Relaxed structures from a DFT study of Al(acac)I2 adsorbed on Al-terminated θ-CuAl2(001)

They can include metastable forms and reference structures, such as a clean host or a free molecule. Learned potentials proposed many of the starting structures, and made any amorphous part.

A slab (Al81C5Cu30H7I2O2), relaxed in rev-vdW-DF2 with the first 60 atoms held:
127
Lattice="13.5152 0 0 0 13.5152 0 0 0 25" pbc="T T F"
Al 2.275 0.068 6
Al 5.474 0.428 6
Al 13.447 2.275 6
Al 3.131 2.635 6
Al 7.681 2.771 6
Al 10.88 3.131 6
Al 5.338 4.978 6
Al 8.537 5.338 6
Al 13.087 5.474 6
Al 2.771 5.834 6
Al 10.744 7.681 6
Al 0.428 8.041 6
Al 4.978 8.177 6
Al 8.177 8.537 6
Al 2.635 10.384 6
Al 5.834 10.744 6
Al 10.384 10.88 6
Al 0.068 11.24 6
Al 8.041 13.087 6
Al 11.24 13.447 6
Cu 0 0 7.218
Cu 9.461 1.352 7.218
Cu 5.406 2.703 7.218
Cu 1.352 4.055 7.218
Cu 10.812 5.406 7.218
Cu 6.758 6.758 7.218
Cu 2.703 8.109 7.218
Cu 12.164 9.461 7.218
Cu 8.109 10.812 7.218
Cu 4.055 12.164 7.218
Al 3.987 0.924 8.435
Al 7.186 1.284 8.435
Al 11.736 1.419 8.435
Al 1.419 1.779 8.435
Al 9.393 3.627 8.435
Al 12.591 3.987 8.435
Al 3.627 4.122 8.435
Al 6.826 4.482 8.435
Al 1.284 6.33 8.435
Al 4.482 6.69 8.435
Al 9.033 6.826 8.435
Al 12.232 7.186 8.435
Al 6.69 9.033 8.435
Al 9.889 9.393 8.435
Al 0.924 9.529 8.435
Al 4.122 9.889 8.435
Al 12.096 11.736 8.435
Al 1.779 12.096 8.435
Al 6.33 12.232 8.435
Al 9.529 12.591 8.435
Cu 0 0 9.653
Cu 9.461 1.352 9.653
Cu 5.406 2.703 9.653
Cu 1.352 4.055 9.653
Cu 10.812 5.406 9.653
Cu 6.758 6.758 9.653
Cu 2.703 8.109 9.653
Cu 12.164 9.461 9.653
Cu 8.109 10.812 9.653
Cu 4.055 12.164 9.653
Al 5.48 0.407 10.85
Al 13.413 2.286 10.778
Al 3.102 2.582 10.8
Al 7.693 2.773 10.822
Al 10.892 3.122 10.789
Al 5.323 4.976 10.815
Al 8.533 5.325 10.82
Al 13.091 5.504 10.8
Al 2.786 5.83 10.814
Al 10.725 7.703 10.8
Al 0.43 8.041 10.829
Al 4.994 8.209 10.816
Al 8.211 8.544 10.804
Al 2.632 10.402 10.784
Al 5.836 10.748 10.835
Al 0.118 11.246 10.774
Al 2.249 0.038 10.861
Al 10.398 10.884 10.893
Al 8.061 13.075 10.856
Al 11.23 13.421 10.876
Cu 13.477 0.027 12.058
Cu 9.485 1.338 12.135
Cu 5.394 2.678 12.141
Cu 1.352 4.065 12.111
Cu 10.799 5.413 12.104
Cu 6.765 6.752 12.123
Cu 2.713 8.104 12.125
Cu 12.179 9.451 12.118
Cu 8.164 10.805 12.161
Cu 3.983 12.172 12.196
Al 12.558 3.929 12.996
Al 9.076 6.951 13.021
Al 1.053 9.716 12.975
Al 3.8 0.988 13.071
Al 7.183 1.214 13.094
Al 9.392 3.616 13.097
Al 3.629 4.155 13.075
Al 6.896 4.445 13.076
Al 1.2 6.359 13.072
Al 4.481 6.641 13.081
Al 12.225 7.18 13.108
Al 6.669 9.044 13.092
Al 4.165 9.877 13.103
Al 6.34 12.242 13.119
Al 11.728 1.452 13.22
Al 1.272 1.822 13.166
Al 12.396 11.62 13.2
Al 9.668 12.556 13.154
Al 9.964 9.426 13.321
Al 1.7 12.347 13.44
O 11.848 0.967 15.04
O 12.766 11.984 14.994
C 0.614 12.502 15.314
Al 11.137 12.766 15.435
C 13.057 1.287 15.687
H 12.699 3.412 15.748
C 0.551 0.381 15.777
I 10.204 9.749 15.935
H 1.269 10.542 15.971
H 1.43 0.712 16.34
C 13.018 2.59 16.413
C 1.209 11.57 16.362
H 2.227 11.894 16.628
H 0.484 2.837 16.84
H 12.276 2.527 17.226
H 0.593 11.556 17.277
I 10.446 13.222 17.836

A slab (Al81C5Cu30H7I2O2), relaxed in rev-vdW-DF2 with the first 60 atoms held:
127
Lattice="13.5152 0 0 0 13.5152 0 0 0 25" pbc="T T F"
Al 2.275 0.068 6
Al 5.474 0.428 6
Al 13.447 2.275 6
Al 3.131 2.635 6
Al 7.681 2.771 6
Al 10.88 3.131 6
Al 5.338 4.978 6
Al 8.537 5.338 6
Al 13.087 5.474 6
Al 2.771 5.834 6
Al 10.744 7.681 6
Al 0.428 8.041 6
Al 4.978 8.177 6
Al 8.177 8.537 6
Al 2.635 10.384 6
Al 5.834 10.744 6
Al 10.384 10.88 6
Al 0.068 11.24 6
Al 8.041 13.087 6
Al 11.24 13.447 6
Cu 0 0 7.218
Cu 9.461 1.352 7.218
Cu 5.406 2.703 7.218
Cu 1.352 4.055 7.218
Cu 10.812 5.406 7.218
Cu 6.758 6.758 7.218
Cu 2.703 8.109 7.218
Cu 12.164 9.461 7.218
Cu 8.109 10.812 7.218
Cu 4.055 12.164 7.218
Al 3.987 0.924 8.435
Al 7.186 1.284 8.435
Al 11.736 1.419 8.435
Al 1.419 1.779 8.435
Al 9.393 3.627 8.435
Al 12.591 3.987 8.435
Al 3.627 4.122 8.435
Al 6.826 4.482 8.435
Al 1.284 6.33 8.435
Al 4.482 6.69 8.435
Al 9.033 6.826 8.435
Al 12.232 7.186 8.435
Al 6.69 9.033 8.435
Al 9.889 9.393 8.435
Al 0.924 9.529 8.435
Al 4.122 9.889 8.435
Al 12.096 11.736 8.435
Al 1.779 12.096 8.435
Al 6.33 12.232 8.435
Al 9.529 12.591 8.435
Cu 0 0 9.653
Cu 9.461 1.352 9.653
Cu 5.406 2.703 9.653
Cu 1.352 4.055 9.653
Cu 10.812 5.406 9.653
Cu 6.758 6.758 9.653
Cu 2.703 8.109 9.653
Cu 12.164 9.461 9.653
Cu 8.109 10.812 9.653
Cu 4.055 12.164 9.653
Al 2.289 0.094 10.752
Al 5.495 0.41 10.797
Al 13.412 2.289 10.796
Al 3.135 2.63 10.823
Al 7.68 2.78 10.827
Al 10.885 3.132 10.811
Al 5.331 4.986 10.813
Al 8.533 5.321 10.813
Al 13.091 5.496 10.815
Al 2.8 5.827 10.806
Al 10.727 7.699 10.807
Al 0.417 8.028 10.793
Al 4.981 8.204 10.778
Al 8.179 8.534 10.831
Al 5.81 10.727 10.829
Al 10.374 10.895 10.809
Al 8.01 13.091 10.782
Al 11.217 13.436 10.799
Al 2.641 10.387 10.888
Al 0.128 11.24 10.868
Cu 13.499 0.005 12.115
Cu 9.443 1.363 12.113
Cu 5.409 2.707 12.135
Cu 1.363 4.071 12.132
Cu 10.819 5.414 12.124
Cu 6.77 6.757 12.116
Cu 2.709 8.092 12.081
Cu 12.188 9.5 12.144
Cu 8.067 10.786 12.127
Cu 4.055 12.123 12.153
Al 7.141 1.151 13.041
Al 1.472 1.805 13.036
Al 6.504 9.046 13.048
Al 0.973 9.554 13.036
Al 11.896 11.811 13.016
Al 4.01 0.933 13.086
Al 11.715 1.454 13.086
Al 9.353 3.649 13.088
Al 12.578 3.932 13.083
Al 3.671 4.236 13.084
Al 6.871 4.482 13.092
Al 1.233 6.363 13.066
Al 4.504 6.732 13.115
Al 9.059 6.882 13.082
Al 12.264 7.199 13.084
Al 9.881 9.364 13.094
Al 9.411 12.618 13.129
Al 6.308 12.174 13.206
Al 4.007 9.84 13.282
Al 1.928 12.592 13.294
C 1.64 10.197 14.913
O 3.152 10.034 14.957
H 0.275 11.926 15.009
C 1.329 11.657 15.185
H 1.325 8.237 15.821
H 13.439 9.337 15.89
C 1.022 9.284 15.972
H 0.503 0.488 16.116
I 6.273 11.624 16.112
C 1.89 12.354 16.275
Al 3.962 10.527 16.491
C 1.347 0.153 16.732
H 2.142 0.915 16.712
O 2.93 11.921 16.937
H 1.291 9.578 17.002
H 1.02 0.056 17.78
I 4.188 8.72 18.199

A slab (Al81C5Cu30H7I2O2), relaxed in rev-vdW-DF2 with the first 60 atoms held:
127
Lattice="13.5152 0 0 0 13.5152 0 0 0 25" pbc="T T F"
Al 2.275 0.068 6
Al 5.474 0.428 6
Al 13.447 2.275 6
Al 3.131 2.635 6
Al 7.681 2.771 6
Al 10.88 3.131 6
Al 5.338 4.978 6
Al 8.537 5.338 6
Al 13.087 5.474 6
Al 2.771 5.834 6
Al 10.744 7.681 6
Al 0.428 8.041 6
Al 4.978 8.177 6
Al 8.177 8.537 6
Al 2.635 10.384 6
Al 5.834 10.744 6
Al 10.384 10.88 6
Al 0.068 11.24 6
Al 8.041 13.087 6
Al 11.24 13.447 6
Cu 0 0 7.218
Cu 9.461 1.352 7.218
Cu 5.406 2.703 7.218
Cu 1.352 4.055 7.218
Cu 10.812 5.406 7.218
Cu 6.758 6.758 7.218
Cu 2.703 8.109 7.218
Cu 12.164 9.461 7.218
Cu 8.109 10.812 7.218
Cu 4.055 12.164 7.218
Al 3.987 0.924 8.435
Al 7.186 1.284 8.435
Al 11.736 1.419 8.435
Al 1.419 1.779 8.435
Al 9.393 3.627 8.435
Al 12.591 3.987 8.435
Al 3.627 4.122 8.435
Al 6.826 4.482 8.435
Al 1.284 6.33 8.435
Al 4.482 6.69 8.435
Al 9.033 6.826 8.435
Al 12.232 7.186 8.435
Al 6.69 9.033 8.435
Al 9.889 9.393 8.435
Al 0.924 9.529 8.435
Al 4.122 9.889 8.435
Al 12.096 11.736 8.435
Al 1.779 12.096 8.435
Al 6.33 12.232 8.435
Al 9.529 12.591 8.435
Cu 0 0 9.653
Cu 9.461 1.352 9.653
Cu 5.406 2.703 9.653
Cu 1.352 4.055 9.653
Cu 10.812 5.406 9.653
Cu 6.758 6.758 9.653
Cu 2.703 8.109 9.653
Cu 12.164 9.461 9.653
Cu 8.109 10.812 9.653
Cu 4.055 12.164 9.653
Al 2.263 0.089 10.812
Al 5.519 0.427 10.792
Al 13.4 2.276 10.77
Al 3.128 2.616 10.81
Al 7.714 2.788 10.779
Al 10.866 3.111 10.85
Al 8.55 5.313 10.788
Al 13.083 5.479 10.818
Al 2.815 5.819 10.797
Al 10.73 7.685 10.815
Al 0.411 8.019 10.801
Al 4.992 8.187 10.804
Al 8.196 8.531 10.822
Al 2.59 10.402 10.791
Al 5.827 10.729 10.812
Al 10.382 10.918 10.78
Al 8.064 13.082 10.827
Al 11.226 13.437 10.819
Al 5.373 4.969 10.866
Al 0.04 11.253 10.867
Cu 9.484 1.306 12.079
Cu 5.436 2.714 12.142
Cu 1.368 4.055 12.113
Cu 6.788 6.723 12.147
Cu 2.705 8.104 12.109
Cu 12.151 9.481 12.132
Cu 8.097 10.828 12.146
Cu 4.044 12.179 12.12
Cu 10.804 5.352 12.159
Cu 13.451 13.509 12.159
Al 12.598 3.813 12.985
Al 7.161 4.38 13.026
Al 6.336 12.369 12.999
Al 3.909 0.966 13.058
Al 7.245 1.335 13.105
Al 1.389 1.773 13.096
Al 3.647 4.168 13.083
Al 1.227 6.35 13.058
Al 4.478 6.656 13.082
Al 9.079 6.874 13.086
Al 12.252 7.18 13.09
Al 6.633 9.025 13.077
Al 9.876 9.392 13.095
Al 0.944 9.563 13.068
Al 4.148 9.882 13.066
Al 11.845 11.779 13.079
Al 1.761 12.057 13.077
Al 11.677 1.325 13.327
Al 9.656 3.411 13.405
Al 9.32 12.659 13.372
O 11.141 1.407 15.171
C 10.111 2.507 15.3
O 9.162 13.12 15.297
C 8.314 0.689 15.683
C 8.81 1.96 15.728
H 11.604 3.979 15.845
H 6.548 12.981 15.794
I 12.543 11.666 16.032
H 8.13 2.705 16.151
C 10.67 3.56 16.25
Al 10.737 13.478 16.187
C 7.071 0.24 16.378
H 9.95 4.387 16.36
H 6.384 1.081 16.543
H 10.877 3.144 17.249
H 7.339 13.316 17.354
I 10.385 0.344 18.652

A slab (Al81C5Cu30H7I2O2), relaxed in rev-vdW-DF2 with the first 60 atoms held:
127
Lattice="13.5152 0 0 0 13.5152 0 0 0 25" pbc="T T F"
Al 2.275 0.068 6
Al 5.474 0.428 6
Al 13.447 2.275 6
Al 3.131 2.635 6
Al 7.681 2.771 6
Al 10.88 3.131 6
Al 5.338 4.978 6
Al 8.537 5.338 6
Al 13.087 5.474 6
Al 2.771 5.834 6
Al 10.744 7.681 6
Al 0.428 8.041 6
Al 4.978 8.177 6
Al 8.177 8.537 6
Al 2.635 10.384 6
Al 5.834 10.744 6
Al 10.384 10.88 6
Al 0.068 11.24 6
Al 8.041 13.087 6
Al 11.24 13.447 6
Cu 0 0 7.218
Cu 9.461 1.352 7.218
Cu 5.406 2.703 7.218
Cu 1.352 4.055 7.218
Cu 10.812 5.406 7.218
Cu 6.758 6.758 7.218
Cu 2.703 8.109 7.218
Cu 12.164 9.461 7.218
Cu 8.109 10.812 7.218
Cu 4.055 12.164 7.218
Al 3.987 0.924 8.435
Al 7.186 1.284 8.435
Al 11.736 1.419 8.435
Al 1.419 1.779 8.435
Al 9.393 3.627 8.435
Al 12.591 3.987 8.435
Al 3.627 4.122 8.435
Al 6.826 4.482 8.435
Al 1.284 6.33 8.435
Al 4.482 6.69 8.435
Al 9.033 6.826 8.435
Al 12.232 7.186 8.435
Al 6.69 9.033 8.435
Al 9.889 9.393 8.435
Al 0.924 9.529 8.435
Al 4.122 9.889 8.435
Al 12.096 11.736 8.435
Al 1.779 12.096 8.435
Al 6.33 12.232 8.435
Al 9.529 12.591 8.435
Cu 0 0 9.653
Cu 9.461 1.352 9.653
Cu 5.406 2.703 9.653
Cu 1.352 4.055 9.653
Cu 10.812 5.406 9.653
Cu 6.758 6.758 9.653
Cu 2.703 8.109 9.653
Cu 12.164 9.461 9.653
Cu 8.109 10.812 9.653
Cu 4.055 12.164 9.653
Al 2.293 0.071 10.822
Al 5.467 0.454 10.844
Al 13.449 2.274 10.839
Al 3.128 2.592 10.769
Al 10.898 3.129 10.812
Al 8.524 5.303 10.781
Al 13.111 5.504 10.81
Al 10.735 7.685 10.823
Al 0.434 8.027 10.804
Al 4.987 8.199 10.811
Al 8.192 8.522 10.811
Al 2.638 10.388 10.833
Al 10.387 10.907 10.819
Al 0.096 11.232 10.822
Al 8.005 13.122 10.777
Al 11.238 13.448 10.823
Al 7.673 2.774 10.853
Al 5.316 4.984 10.862
Al 2.77 5.835 10.863
Al 5.83 10.768 10.859
Cu 5.417 2.721 12.033
Cu 0.029 0.014 12.149
Cu 9.439 1.375 12.136
Cu 1.326 4.062 12.092
Cu 10.839 5.423 12.112
Cu 6.745 6.71 12.146
Cu 12.148 9.475 12.123
Cu 8.105 10.828 12.132
Cu 2.71 8.073 12.173
Cu 4.082 12.238 12.193
Al 1.642 1.74 13.05
Al 9.332 3.708 13.028
Al 3.586 4.153 12.983
Al 12.37 7.175 13.028
Al 6.46 12.501 13.029
Al 11.749 1.478 13.096
Al 12.593 3.959 13.103
Al 9.019 6.786 13.12
Al 6.66 9.041 13.081
Al 9.84 9.294 13.066
Al 0.914 9.519 13.116
Al 4.173 9.905 13.094
Al 12.027 11.774 13.072
Al 1.776 12.012 13.092
Al 9.529 12.619 13.095
Al 6.806 4.447 13.283
Al 1.323 6.267 13.333
Al 4.547 6.796 13.252
Al 4.207 1.053 13.389
Al 7.24 1.57 13.39
O 6.206 3.864 14.972
C 6.586 2.425 15.203
Al 4.53 4.545 15.366
C 5.379 1.586 15.561
H 5.612 0.521 15.67
I 1.466 5.697 15.924
H 8.494 3.021 16.057
I 5.232 6.946 16.188
C 4.276 2.008 16.295
C 7.611 2.422 16.331
H 2.291 1.237 16.43
H 7.945 1.393 16.536
O 3.981 3.279 16.5
H 3.566 0.001 16.697
C 3.284 1.048 16.871
H 7.184 2.838 17.261
H 3.194 1.229 17.953
